Relaxed structures: amorphous Hf59Al28Ge13 oxide

A learned potential made each cell by melting and quenching, and DFT then relaxed it at 0 K.

A cell of the glass, with its volume free (Al10Ge5Hf21O67), relaxed in r2SCAN+rVV10:
103
Lattice="10.7573 0 0 0 10.7573 0 0 0 10.7573" pbc="T T T"
Hf 2.906 5.881 0.04
O 7.258 3.76 0.108
O 3.585 3.877 0.072
O 10.231 1.095 0.202
O 4.957 1.686 0.16
O 1.221 9.353 0.163
Hf 8.54 5.417 0.403
Hf 4.98 10.387 0.527
Hf 8.564 10.51 0.477
Al 3.101 2.391 0.948
O 10.274 4.07 0.909
Hf 0.243 7.682 0.957
O 2.408 0.713 1.111
O 6.976 6.474 1.193
O 4.445 6.364 1.369
O 6.886 0.132 1.611
O 1.794 6.42 1.598
O 9.688 9.281 1.56
O 3.896 9.52 1.917
O 9.574 6.472 2.009
O 2.019 3.399 2.179
Al 0.312 3.733 2.522
O 3.934 1.851 2.59
O 7.817 4.62 2.742
O 1.187 8.482 2.704
Hf 5.96 5.872 2.849
Hf 3.124 7.653 2.773
O 9.839 2.568 3.046
Hf 2.85 0.118 3.173
Al 7.191 0.308 3.356
Al 3.456 3.348 3.374
O 4.677 4.537 3.373
O 5.152 7.649 3.449
O 0.953 0.346 3.482
Ge 8.319 3.121 3.644
Hf 10.453 9.588 3.597
O 7.052 1.99 3.757
O 8.675 10.364 3.828
O 0.244 4.941 3.896
Hf 9.128 5.951 3.869
O 3.133 9.172 4.281
O 7.213 6.689 4.425
O 2.607 6.62 4.487
O 9.724 7.713 4.524
O 5.985 10.356 4.467
O 2.5 3.36 4.857
O 3.51 0.882 5.013
O 8.687 4.121 5.102
Hf 6.118 8.342 5.071
Al 5.247 0.905 5.522
Hf 1.639 5.091 5.472
O 0.51 9.247 5.636
O 5.268 2.668 5.771
Al 2.459 1.964 5.913
Hf 2.511 8.229 5.904
O 4.581 7.628 6.049
O 0.808 1.492 6.147
Al 10.219 7.678 6.2
O 0.977 6.807 6.463
O 5.673 5.279 6.759
O 7.619 8.275 6.771
O 7.658 2.197 6.852
O 0.463 4.339 6.932
O 9.284 6.138 6.935
Ge 6.206 3.418 7.012
O 5.321 0.108 7.06
Hf 9.314 3.755 7.053
O 3.107 4.899 7.062
Hf 0.384 10.678 7.109
O 2.538 9.904 7.213
O 9.075 10.639 7.276
Ge 4.308 6.32 7.528
O 3.103 1.919 7.591
Hf 7.261 6.35 7.627
O 7.549 4.345 7.814
O 2.926 7.478 7.814
Al 3.83 0.274 7.878
O 10.249 8.323 7.874
Al 8.648 9.089 7.983
Al 8.323 1.223 8.127
O 5.608 7.367 8.341
O 9.835 2.156 8.361
O 5.368 3.013 8.623
Hf 0.13 6.125 8.559
Hf 3.214 3.629 8.783
O 1.092 10.697 8.965
O 9.66 4.571 9.086
O 4.227 5.489 9.189
Hf 2.423 8.841 9.246
O 1.465 4.644 9.429
O 3.842 10.37 9.526
O 7.475 6.321 9.568
O 8.546 9.526 9.627
O 7.443 1.234 9.679
O 1.412 7.119 9.857
Hf 10.753 3.111 9.988
O 1.824 2.208 10.102
Ge 6.287 2.556 10.134
O 9.852 6.737 10.267
Hf 5.73 7.158 10.431
O 3.734 7.844 10.379
Ge 1.122 0.396 10.688
O 6.223 9.015 10.729

A cell of the glass, with its volume free (Al10Ge4Hf21O65), relaxed in r2SCAN+rVV10:
100
Lattice="10.6707 0 0 0 10.6707 0 0 0 10.6707" pbc="T T T"
O 3.252 3.12 0.125
O 5.807 2.924 0.238
Al 6.964 4.237 0.213
O 9.792 6.838 0.175
O 1.923 6.989 0.212
O 3.651 0.183 0.283
O 8.737 4.226 0.378
Hf 2.361 9.055 0.442
Al 2.521 1.586 0.721
O 0.384 8.803 1.139
Hf 7.488 0.396 1.236
O 0.881 2.068 1.353
O 4.04 8.325 1.371
Hf 10.58 0.208 1.504
O 8.755 9.502 1.545
O 9.014 1.63 1.596
O 6.231 5.04 1.638
Al 10.56 7.043 1.816
Hf 10.112 3.384 1.928
O 0.275 5.242 1.882
Hf 4.644 3.294 1.997
Hf 4.506 10.424 1.988
O 6.315 9.465 2.052
O 5.945 1.347 2.221
O 3.461 1.773 2.308
O 2.413 9.955 2.451
O 3.384 5.061 2.644
O 8.811 6.986 2.622
Hf 4.376 6.86 2.663
Hf 7.661 5.391 3.047
O 8.683 3.786 3.202
O 0.851 7.264 3.349
Hf 7.675 8.678 3.273
O 6.233 7.026 3.433
O 10.659 0.451 3.512
O 0.734 3.355 3.658
Hf 1.452 5.23 3.739
O 7.778 0.1 3.797
O 5.675 3.342 3.78
O 3.539 7.824 4.075
O 4.619 10.458 4.064
Hf 6.057 1.263 4.289
O 9.483 8.98 4.343
Al 0.738 1.79 4.442
Hf 2.781 9.678 4.483
Al 9.312 0.134 4.788
Ge 10.55 7.668 4.936
O 7.501 5.519 5.041
O 10.355 5.872 5
O 2.195 1.088 5.054
O 6.903 8.516 5.245
O 4.972 5.626 5.414
Al 6.232 6.854 5.398
O 10.064 1.64 5.539
O 7.38 2.147 5.468
O 2.275 5.127 5.49
O 1.228 8.655 5.624
O 4.839 1.952 5.829
Hf 6.016 3.779 5.835
O 9.472 7.599 6.53
O 3.359 9.952 6.47
O 8.676 10.572 6.533
Hf 8.954 5.51 6.606
Hf 3.143 1.33 6.858
Hf 3.502 5.641 6.887
Hf 8.751 2.212 7.02
O 7.631 3.984 7.045
O 10.159 3.959 7.001
Hf 7.915 8.822 6.989
O 6.896 6.827 7.1
O 4.142 7.564 7.095
O 4.749 4.081 7.354
Hf 1.917 8.924 7.557
O 2.292 2.991 7.705
O 5.895 9.723 7.833
O 1.587 0.269 7.865
O 1.697 6.778 7.895
Al 0.66 3.356 8.151
O 7.363 1.591 8.347
Ge 4.811 8.395 8.496
O 4.552 1.54 8.562
O 10.331 1.964 8.562
O 8.707 5.795 8.662
Ge 6.041 0.603 8.781
Al 6.995 6.49 8.837
O 0.28 9.099 8.886
O 8.013 8.278 8.959
Al 0.289 0.372 9.103
O 3.414 5.264 9.061
O 3.247 8.903 9.181
Hf 4.56 3.537 9.312
O 6.301 4.916 9.442
O 0.595 4.699 9.476
Ge 1.893 6.009 9.481
O 5.656 7.402 9.587
Al 9.657 5.326 10.015
O 9.509 0.084 10.239
Hf 9.454 8.735 10.204
O 6.352 0.009 10.365
O 1.343 0.245 10.593

A cell of the glass, with its volume free (Al10Ge5Hf21O67), relaxed in r2SCAN+rVV10:
103
Lattice="10.7662 0 0 0 10.7662 0 0 0 10.7662" pbc="T T T"
Hf 8.715 7.86 0.127
O 7.443 1.723 0.181
Hf 5.518 8.582 0.233
O 7.492 9.401 0.219
Hf 2.723 0.374 0.3
O 3.705 4.489 0.334
O 6.889 6.849 0.398
O 2.04 2.543 0.453
O 3.436 9.154 0.561
O 4.378 6.839 0.738
Al 6.02 0.863 0.771
O 10.507 8.478 0.766
O 4.362 1.469 0.997
O 7.037 4.473 1.113
Hf 8.454 3.054 1.584
O 1.392 0.257 1.731
O 1.683 7.473 1.753
Hf 3.592 3.096 1.986
O 10.09 4.028 2.073
Hf 5.86 6.003 2.052
O 5.683 8.439 2.299
O 9.297 1.303 2.449
O 9.067 7.204 2.43
O 6.392 0.519 2.464
Ge 0.043 7.905 2.474
Hf 3.479 8.114 2.471
O 5.014 4.268 2.748
O 2.39 4.46 3.09
O 3.87 9.981 3.094
Hf 0.244 0.479 3.303
O 7.515 3.039 3.395
O 4.354 6.57 3.392
Al 5.662 9.94 3.422
O 10.632 9.303 3.486
Hf 0.44 4.364 3.667
O 7.04 5.884 3.741
O 3.601 2.143 3.782
O 0.325 6.583 3.793
Hf 7.858 0.999 3.935
Ge 8.717 6.454 4.018
O 0.876 2.404 4.066
Al 3.83 5.069 4.161
O 7.343 9.766 4.179
O 2.432 8.391 4.255
Al 6.726 4.201 4.559
O 9.186 4.85 4.561
O 1.811 0.219 4.819
Al 3.264 9.884 4.851
O 9.595 0.758 5.047
Ge 2.402 1.942 5.022
Al 1.496 7.176 5.015
O 5.019 10.294 5.143
O 5.087 4.428 5.265
O 2.658 5.879 5.289
O 8.857 7.608 5.376
O 6.806 1.654 5.479
Al 7.509 8.811 5.607
O 0.396 4.487 5.76
O 6.219 7.728 6.011
O 2.505 3.335 6.227
O 7.288 4.396 6.305
O 3.407 1.01 6.504
O 0.781 7.024 6.609
Hf 5.51 0.91 6.689
Hf 9.337 4.361 6.678
O 3.148 9.084 6.66
O 8.386 9.711 6.889
Hf 9.877 0.619 7.026
Hf 1.855 5.215 7.02
Al 5.622 4.523 7.067
Hf 4.788 7.987 7.245
O 0.197 9.625 7.272
O 4.396 5.871 7.431
Hf 9.77 7.958 7.366
O 0.997 1.318 7.485
O 9.079 2.5 7.477
O 4.935 2.877 7.532
O 5.75 9.844 7.643
O 9.142 6.007 7.765
Hf 2.015 10.346 7.799
Hf 3.058 2.465 7.986
O 0.235 4.457 8.215
O 6.81 1.267 8.328
O 2.727 4.287 8.811
O 8.461 8.334 8.944
O 9.077 0.487 9.047
O 6.14 4.927 9.032
Hf 7.307 10.06 8.956
O 3.168 0.824 9.084
O 2.746 7.005 9.092
Ge 8.175 2.071 9.152
O 0.051 7.407 9.151
O 5.343 7.725 9.166
Ge 10.405 5.65 9.367
Hf 4.331 5.829 9.612
O 1.59 9.774 9.698
O 8.61 3.605 9.886
Al 7.442 5.034 10.236
O 5.55 10.487 10.258
O 9.011 5.89 10.41
Al 2.057 4.143 10.521
Hf 1.609 7.91 10.458
O 0.932 5.476 10.632

A cell of the glass, with its volume free (Al10Ge4Hf21O65), relaxed in r2SCAN+rVV10:
100
Lattice="10.7913 0 0 0 10.7913 0 0 0 10.7913" pbc="T T T"
O 1.33 5.181 0.185
O 1.072 7.998 0.157
Hf 9.481 10.4 0.156
O 6.686 2.668 0.316
Hf 3.832 10.15 0.284
Hf 5.707 6.708 0.546
Al 10.256 3.194 0.739
O 9.664 6.288 0.665
O 7.561 10.043 0.669
O 4.52 5.183 0.802
O 5.019 8.608 0.756
O 10.12 1.459 0.86
O 5.349 0.363 1.122
Ge 0.772 6.602 1.141
O 1.172 3.005 1.271
Hf 1.238 0.961 1.535
Hf 2.716 4.32 1.641
Hf 5.821 3.728 1.692
O 7.075 5.511 1.706
O 4.054 2.897 1.82
O 9.262 3.824 2.015
O 2.442 6.428 2.018
O 10.534 10.089 2.002
O 2.798 10.32 2.058
Hf 6.285 9.638 2.248
Hf 8.855 5.893 2.591
O 0.163 6.092 2.783
O 6.05 7.655 2.753
O 6.737 2.519 3.246
Al 8.542 2.855 3.288
O 8.914 7.782 3.261
O 1.912 1.488 3.363
O 7.74 10.36 3.473
Ge 3.343 0.321 3.622
O 2.377 4.301 3.648
Hf 9.505 9.624 3.638
O 5.132 10.639 3.606
O 5.344 4.989 3.669
O 9.564 1.664 3.942
Hf 1.941 6.307 4.013
O 8.213 4.389 4.22
O 3.573 7.312 4.346
Al 5.795 1.332 4.511
O 4.041 1.8 4.489
Hf 5.435 6.903 4.519
Al 2.61 2.874 4.718
Al 6.454 4.14 4.653
O 2.755 10.101 4.91
O 0.762 7.731 4.97
O 10.512 10.358 5.317
O 6.455 8.355 5.481
O 6.208 2.751 5.633
Hf 10.366 1.613 5.765
O 1.269 2.444 5.759
O 6.787 5.419 5.946
O 9.819 5.606 5.873
O 1.967 5.569 6.049
Hf 1.38 9.38 6.001
O 5.789 0.457 6.139
O 3.653 3.606 6.121
Al 8.461 4.619 6.174
O 8.896 2.878 6.407
Ge 6.123 9.599 6.625
Hf 0.364 6.626 6.733
O 4.563 6.53 6.779
Ge 3.49 5.085 7.036
Hf 5.102 2.387 7.275
O 4.518 9.149 7.313
O 2.029 7.931 7.448
O 10.414 8.542 7.355
O 7.498 9.727 7.701
O 1.796 10.419 7.716
O 3.442 1.386 7.9
O 10.41 1.489 7.884
O 8.088 4.525 8.026
Hf 6.317 5.899 8.047
O 5.052 4.277 8.052
O 8.172 6.994 8.077
Al 8.767 8.623 8.109
Al 3.738 7.633 8.2
Al 3.66 10.407 8.212
O 6.684 2.027 8.457
Hf 8.697 2.523 8.469
O 2.867 5.808 8.572
O 0.101 6.034 8.697
Hf 1.508 1.443 8.795
O 1.54 3.372 8.879
Hf 0.878 8.836 9.142
O 5.133 7.107 9.243
Al 1.465 5.022 9.265
O 4.954 0.015 9.41
O 3.054 9.06 9.423
Hf 8.986 5.723 9.594
O 8.533 0.879 9.702
O 9.53 8.747 9.702
O 0.475 10.633 9.906
O 9.584 3.734 9.964
O 7.045 5.809 10.042
Hf 6.566 0.87 10.304
O 2.476 0.978 10.635

A cell of the glass, with its volume free (Al10Ge5Hf21O67), relaxed in r2SCAN+rVV10:
103
Lattice="10.8449 0 0 0 10.8449 0 0 0 10.8449" pbc="T T T"
Hf 6.518 8.362 0.072
Hf 3.376 10.611 0.126
O 10.66 3.772 0.248
Al 3.294 7.644 0.298
O 7.073 10.325 0.292
Al 0.635 1.999 0.402
O 2.323 2.687 0.408
Hf 8.88 4.851 0.613
O 1.422 0.337 0.744
O 4.879 6.769 0.686
O 4.927 3.431 0.817
O 9.757 1.357 0.984
O 8.243 7.879 1.048
O 2.502 8.956 1.155
O 2.27 6.288 1.315
O 6.801 5.159 1.417
Hf 3.042 4.242 1.61
O 7.077 1.692 1.69
O 4.368 0.292 1.87
O 10.133 6.323 1.908
Al 1.293 9.916 1.998
O 8.7 3.666 2.206
O 6.058 8.62 2.196
O 10.674 9.053 2.231
Ge 9.372 7.951 2.327
Hf 6.33 10.614 2.336
Ge 0.957 6.139 2.509
Hf 6.487 3.574 2.668
O 1.18 4.408 2.693
Hf 5.596 6.617 2.742
O 4.494 4.977 2.792
Hf 9.095 1.816 2.923
O 2.804 2.659 2.852
O 8.203 10.742 3.288
O 2.033 10.674 3.428
Hf 3.773 1.072 3.652
O 0.041 1.931 3.836
O 6.94 5.507 3.838
O 5.155 2.656 3.937
Al 1.43 3.084 3.943
O 8.603 7.88 3.928
O 7.686 2.624 4.146
O 1.135 6.845 4.08
O 4.376 7.477 4.102
O 5.594 0.182 4.209
O 10.305 9.961 5.018
O 2.42 1.832 5.062
Hf 8.407 9.71 5.051
Hf 1.017 0.25 5.195
O 1.48 4.139 5.388
Hf 7.794 6.344 5.433
Hf 6.33 1.937 5.455
O 9.708 5.847 5.615
Hf 0.773 5.992 5.84
Ge 4.293 7.087 5.761
O 7.107 8.237 5.911
O 7.784 0.607 6.065
O 5.635 6.002 6.053
O 2.266 9.862 6.08
O 4.521 1.637 6.517
O 2.729 6.76 6.596
O 6.701 3.503 6.689
Hf 2.574 2.852 6.821
O 0.764 1.395 6.938
O 4.499 8.408 6.96
O 3.857 4.376 7.075
O 0.553 7.687 7.166
O 8.915 9.524 7.166
Al 5.593 4.801 7.403
Al 6.196 8.56 7.414
O 7.729 5.887 7.474
Hf 2.459 8.838 7.688
Al 7.881 0.127 7.806
O 6.205 10.251 7.772
O 9.189 3.14 7.901
O 1.326 4.586 7.923
Ge 10.249 8.74 7.989
Hf 4.81 0.807 8.323
Al 0.022 0.731 8.406
Al 7.496 3.161 8.383
Hf 3.039 5.666 8.541
O 0.659 9.896 8.467
O 3.241 2.305 8.633
O 6.962 1.463 8.713
O 4.998 6.08 8.664
O 3.317 10.332 8.801
O 5.906 3.823 8.943
Ge 8.324 6.682 8.918
O 6.98 8.085 8.904
O 9.193 0.431 9.021
Hf 10.609 3.829 8.998
O 9.532 7.938 9.317
O 2.624 7.445 9.438
O 0.487 1.958 9.495
O 9.611 5.48 9.535
O 3.457 4.667 10.242
O 4.683 1.204 10.3
Al 3.779 2.769 10.264
O 8.02 3.288 10.312
O 7.382 6.122 10.296
Hf 5.622 5.055 10.512
O 4.594 9.024 10.645
Hf 8.05 1.261 10.684

A cell of the glass, with its volume free (Al10Ge5Hf21O67), relaxed in r2SCAN+rVV10:
103
Lattice="10.7575 0 0 0 10.7575 0 0 0 10.7575" pbc="T T T"
O 7.047 9.477 0.055
O 2.813 4.854 0.155
O 5.148 0.62 0.308
Hf 0.877 5.598 0.279
O 7.557 1.236 0.384
Ge 9.285 3.372 0.397
Hf 5.857 2.562 0.459
O 2.26 7.196 0.605
Hf 4.146 6.386 0.698
O 10.088 1.94 0.864
O 5.676 4.827 0.932
O 10.324 7.065 0.942
O 9.295 9.82 1.237
O 7.576 7.095 1.265
Al 7.486 5.282 1.371
O 4.986 8.188 1.364
Hf 0.241 0.331 1.583
O 2.019 1.424 1.577
O 9.092 4.59 1.624
Ge 7.766 10.682 1.556
O 1.061 9.204 1.803
O 4.307 2.685 2.057
O 1.157 5.334 2.227
O 6.764 2.997 2.439
O 6.548 9.918 2.585
O 4.464 6.233 2.758
Hf 0.499 7.479 2.777
Hf 6.206 7.69 2.815
O 8.611 0.912 2.862
Hf 5.081 4.32 3.033
O 6.939 5.659 3.085
Hf 2.831 2.024 3.248
Ge 7.769 2.177 3.742
O 3.808 0.446 3.76
O 0.858 2.989 3.893
O 2.119 6.964 3.917
O 3.26 3.934 4.008
O 0.856 0.435 4.069
O 10.379 5.966 4.131
O 4.702 8.452 4.078
Hf 1.455 4.961 4.178
Hf 5.452 10.342 4.306
O 8.529 3.589 4.423
O 10.665 8.543 4.368
Al 7.492 4.943 4.605
O 7.063 8.724 4.627
O 6.432 1.434 4.691
Al 3.577 7.362 4.768
Ge 0.096 1.805 4.933
O 5.789 4.52 4.921
O 9.21 1.349 5.316
O 7.951 6.33 5.518
Hf 1.123 9.571 5.604
O 3.785 6.062 5.944
Hf 10.028 6.62 5.989
O 2.887 8.485 6.036
Ge 7.282 7.88 6.116
O 1.104 5.327 6.254
O 5.101 10.681 6.272
O 2.402 0.258 6.36
Al 5.9 1.623 6.462
O 0.618 2.305 6.593
O 4.144 2.557 6.728
Hf 4.982 4.465 6.81
O 8.843 8.282 6.799
O 6.66 3.196 6.859
O 0.547 7.905 6.968
O 10.638 10.356 6.983
O 5.951 7.599 7.178
O 7.256 0.714 7.284
Hf 9.204 1.046 7.326
Al 2.503 1.801 7.32
O 9.494 5.3 7.344
Hf 2.338 6.652 7.461
Hf 3.76 9.823 7.56
Hf 0.104 4.096 8.021
Al 9.959 9.02 7.98
O 9.103 2.815 8.27
O 6.333 5.07 8.332
O 3.658 5.156 8.251
O 1.927 3.059 8.503
Al 7.356 3.547 8.518
O 3.114 0.664 8.616
O 2.638 8.347 8.603
Al 6.351 6.789 8.739
O 8.849 10.336 8.804
O 1.17 5.752 8.894
O 5.364 9.793 8.874
O 6.343 2.19 9.184
O 7.933 7.261 9.245
Hf 6.915 0.252 9.318
Al 3.098 3.98 9.433
O 10.536 8.453 9.534
O 5.099 7.274 9.884
O 10.529 4.121 10.101
O 4.044 2.731 10.171
O 7.71 3.862 10.406
Hf 1.603 8.863 10.441
O 1.088 0.065 10.508
Hf 3.162 0.917 10.637
Al 5.171 9.111 10.598
Hf 8.782 8.149 10.733
O 3.435 9.659 10.71
